Monoclinic Ba4P2ClBr from first principles

This crystal was derived from Sr4P2ClBr (P2/m; itself a constructed crystal) by replacing Sr by Ba.

Our DFT code relaxed the cell in r2SCAN, with our DFT code's soft PAW datasets, plane waves to 500 eV, Gaussian smearing of 0.02 eV. That geometry also served for the hybrid HSE06 (Quantum ESPRESSO). A copy was also relaxed with PBEsol (our DFT code).

Computing times, on virtual CPUs of a shared AMD EPYC server
Method | k-points | One run
r2SCAN (our DFT code) | 3×6×3 | 43 s on 1 CPU
PBEsol (our DFT code) | 3×6×3 | 27 s on 1 CPU
r2SCAN+D3(BJ)-ATM (our DFT code) | 3×6×3 | 30 s on 1 CPU
HSE06 (Quantum ESPRESSO) | 2×3×2 | not given
DSH (VASP) | 2×3×2 | not given
One run is the wall time to compute the 8-atom cell from scratch, at fixed geometry with those k-points, plus any analysis of its bands, orbitals and charges, which differs between methods. One run of DSH (VASP) leaves out the run for its permittivity.

The formation energy's elemental references include the Br2 molecule and orthorhombic P.

The crystal is monoclinic (P2/m). Its primitive cell in JSON:
{"lattice_angstrom": [[8.1117, 0.0, 0.0021], [0.0, 4.683, 0.0], [-2.7056, 0.0, 7.7224]], "species": ["P", "P", "Cl", "Br", "Ba", "Ba", "Ba", "Ba"], "fractional": [[0.0, 0.0, 0.0], [0.5, 0.5, 0.0], [0.5, 0.0, 0.5], [0.0, 0.5, 0.5], [0.2632, 0.0, 0.7829], [0.7368, 0.0, 0.2171], [0.2418, 0.5, 0.2188], [0.7582, 0.5, 0.7812]]}

Method | Band gap (eV) | Formation energy (eV/atom) | Volume per atom (Å³) | Mean static permittivity
r2SCAN | 1.46 | −1.933 | 36.67 | 14.1
HSE06 | 1.88 | n/a | n/a | n/a
PBEsol | 1.05 | −1.684 | 34.97 | n/a

In r2SCAN the gap is direct; the valence edge is mainly P p; the conduction edge is mainly Ba d. The hybrid DSH in the program VASP disagrees on the band gap, giving 2.51 eV. GAM in the program VASP disagrees on the mean static permittivity, giving 17.8.

At 0 K, r2SCAN finds no imaginary vibration at the zone centre.